Relaxed structures: Im-3m Ta(110) on Cmcm Ta3N5(001)

8 cells of Ta(110) on 3 of Ta3N5(001), with [1-1-3] along [1-10]; the film is strained by +1.8% and −4.8% in the plane and +1.9% along its normal. The learned potential PET-MAD placed the film on the substrate, for up to three pairs of terminations. DFT then relaxed up to 6 Å on each side of the interface, with the rest of the substrate held and the rest of the film rigid, and the same atoms of each slab alone.

The interface (N75Ta85), relaxed in r2SCAN+rVV10:
160
Lattice="-1.937 5.1202 0 -9.6851 -5.1202 0 0 0 50.4" pbc="T T F"
N -7.751 -3.101 7.612
N -5.814 2.02 7.612
N -1.94 2.02 7.612
Ta -9.688 -3.659 7.878
Ta -7.751 1.461 7.878
Ta -3.877 1.461 7.878
N -7.75 -0.303 8.334
N -3.876 -0.303 8.334
N -1.939 4.817 8.334
Ta -7.749 -1.88 9.438
Ta -3.875 -1.88 9.438
Ta -1.938 3.241 9.438
N -9.686 -2.613 9.547
N -5.812 -2.613 9.547
N -3.875 2.507 9.547
N -7.747 -0.463 10.945
N -3.873 -0.463 10.945
N -1.935 4.658 10.945
N -7.749 -3.133 11.349
N -5.812 1.987 11.349
N -1.938 1.987 11.349
Ta -9.683 -3.74 11.547
Ta -7.745 1.38 11.547
Ta -3.871 1.38 11.547
Ta -7.748 -1.369 12.759
Ta -3.874 -1.369 12.759
Ta -1.937 3.752 12.759
N -9.685 -1.963 12.899
N -5.811 -1.963 12.899
N -3.874 3.158 12.899
N -9.685 -4.639 13.367
N -7.748 0.482 13.367
N -3.874 0.482 13.367
Ta -9.685 -3.104 14.71
N -7.748 -2.426 14.71
Ta -7.748 2.016 14.71
Ta -3.874 2.016 14.71
N -5.811 2.694 14.71
N -1.937 2.694 14.71
N -9.685 -4.639 16.054
N -7.748 0.482 16.054
N -3.874 0.482 16.054
N -9.685 -1.963 16.522
N -5.811 -1.963 16.522
N -3.874 3.158 16.522
Ta -7.748 -1.369 16.662
Ta -3.874 -1.369 16.662
Ta -1.937 3.752 16.662
Ta -9.685 -3.752 17.895
Ta -7.748 1.368 17.895
Ta -3.874 1.368 17.895
N -7.748 -3.158 18.035
N -5.811 1.963 18.035
N -1.937 1.963 18.035
N -7.748 -0.482 18.503
N -3.874 -0.482 18.503
N -1.937 4.639 18.503
N -9.685 -2.694 19.846
N -5.811 -2.694 19.846
Ta -7.748 -2.016 19.846
Ta -3.874 -2.016 19.846
N -3.874 2.426 19.846
Ta -1.937 3.104 19.846
N -7.748 -0.482 21.19
N -3.874 -0.482 21.19
N -1.937 4.639 21.19
N -7.748 -3.158 21.658
N -5.811 1.963 21.658
N -1.937 1.963 21.658
Ta -9.685 -3.752 21.798
Ta -7.748 1.368 21.798
Ta -3.874 1.368 21.798
Ta -7.748 -1.369 23.031
Ta -3.874 -1.369 23.031
Ta -1.937 3.752 23.031
N -9.685 -1.963 23.171
N -5.811 -1.963 23.171
N -3.874 3.158 23.171
N -9.685 -4.639 23.639
N -7.748 0.482 23.639
N -3.874 0.482 23.639
Ta -9.685 -3.104 24.983
N -7.748 -2.426 24.983
Ta -7.748 2.016 24.983
Ta -3.874 2.016 24.983
N -5.811 2.694 24.983
N -1.937 2.694 24.983
N -9.685 -4.639 26.326
N -7.748 0.482 26.326
N -3.874 0.482 26.326
N -9.685 -1.963 26.794
N -5.811 -1.963 26.794
N -3.874 3.158 26.794
Ta -7.748 -1.369 26.934
Ta -3.874 -1.369 26.934
Ta -1.937 3.752 26.934
Ta -9.697 -3.753 28.145
Ta -7.73 1.37 28.126
Ta -3.878 1.424 28.102
N -7.738 -3.246 28.188
N -1.949 1.946 28.217
N -5.812 1.983 28.213
N -7.673 -0.469 28.952
N -3.912 -0.385 28.983
N -1.956 4.673 28.998
N -9.683 -2.621 29.992
N -3.944 2.525 30.014
N -5.748 -2.666 30.055
Ta -7.711 -2.194 30.07
Ta -3.885 -1.998 30.113
Ta -1.922 2.983 30.153
Ta -7.652 0.497 30.939
Ta -3.863 0.653 30.922
Ta -9.637 -4.55 31.002
N -1.973 0.997 31.136
N -9.594 0.903 31.151
N -7.978 -1.495 31.93
N -5.883 0.837 31.919
N -3.874 -1.228 32.06
N -2.029 3.752 32.068
Ta -7.386 -3.739 33.203
Ta -2.074 1.706 33.187
Ta -6.675 2.373 33.329
Ta -9.471 -1.973 33.409
Ta -4.151 3.574 33.378
Ta -7.032 -0.654 33.487
Ta -4.459 0.348 33.518
Ta -11.554 -0.129 33.693
Ta -7.105 -2.311 35.774
Ta -4.66 -1.143 35.808
Ta -9.272 -0.372 35.772
Ta -2.225 0.167 35.769
Ta -6.84 0.889 35.821
Ta -4.404 2.093 35.782
Ta -9.504 -3.563 35.861
Ta -2.001 3.361 35.852
Ta -9.385 -2.022 38.182
Ta -6.964 -0.741 38.182
Ta -11.564 -0.101 38.182
Ta -4.542 0.539 38.182
Ta -9.143 1.179 38.182
Ta -2.121 1.819 38.182
Ta -6.722 2.459 38.182
Ta -4.3 3.739 38.182
Ta -9.505 -3.622 40.577
Ta -7.083 -2.342 40.577
Ta -4.662 -1.062 40.577
Ta -9.262 -0.422 40.577
Ta -2.241 0.218 40.577
Ta -6.841 0.858 40.577
Ta -4.42 2.138 40.577
Ta -1.999 3.418 40.577
Ta -9.381 -2.022 42.833
Ta -6.96 -0.742 42.833
Ta -11.56 -0.102 42.833
Ta -4.538 0.538 42.833
Ta -9.139 1.178 42.833
Ta -2.117 1.818 42.833
Ta -6.718 2.458 42.833
Ta -4.296 3.738 42.833

The strained slab of Im-3m Ta(110) alone (Ta40), relaxed in r2SCAN+rVV10:
40
Lattice="-1.937 5.1202 0 -9.6851 -5.1202 0 0 0 22.4" pbc="T T F"
Ta -9.379 -1.93 6.527
Ta -6.958 -0.651 6.527
Ta -11.559 -0.01 6.527
Ta -4.537 0.63 6.527
Ta -9.137 1.269 6.527
Ta -2.115 1.91 6.527
Ta -6.716 2.55 6.527
Ta -4.295 3.829 6.527
Ta -9.499 -3.531 8.832
Ta -7.078 -2.251 8.832
Ta -4.657 -0.971 8.832
Ta -9.257 -0.331 8.833
Ta -2.236 0.309 8.832
Ta -6.836 0.949 8.832
Ta -4.415 2.229 8.832
Ta -1.994 3.509 8.832
Ta -9.379 -1.932 11.201
Ta -6.958 -0.651 11.201
Ta -11.558 -0.011 11.201
Ta -4.536 0.629 11.201
Ta -9.137 1.269 11.201
Ta -2.115 1.909 11.201
Ta -6.715 2.549 11.201
Ta -4.294 3.829 11.201
Ta -9.498 -3.532 13.596
Ta -7.077 -2.252 13.596
Ta -4.656 -0.972 13.596
Ta -9.256 -0.332 13.596
Ta -2.235 0.308 13.596
Ta -6.835 0.948 13.596
Ta -4.414 2.228 13.596
Ta -1.992 3.508 13.596
Ta -9.375 -1.932 15.852
Ta -6.954 -0.652 15.852
Ta -11.554 -0.012 15.852
Ta -4.532 0.628 15.852
Ta -9.133 1.268 15.852
Ta -2.111 1.908 15.852
Ta -6.711 2.548 15.852
Ta -4.29 3.828 15.852
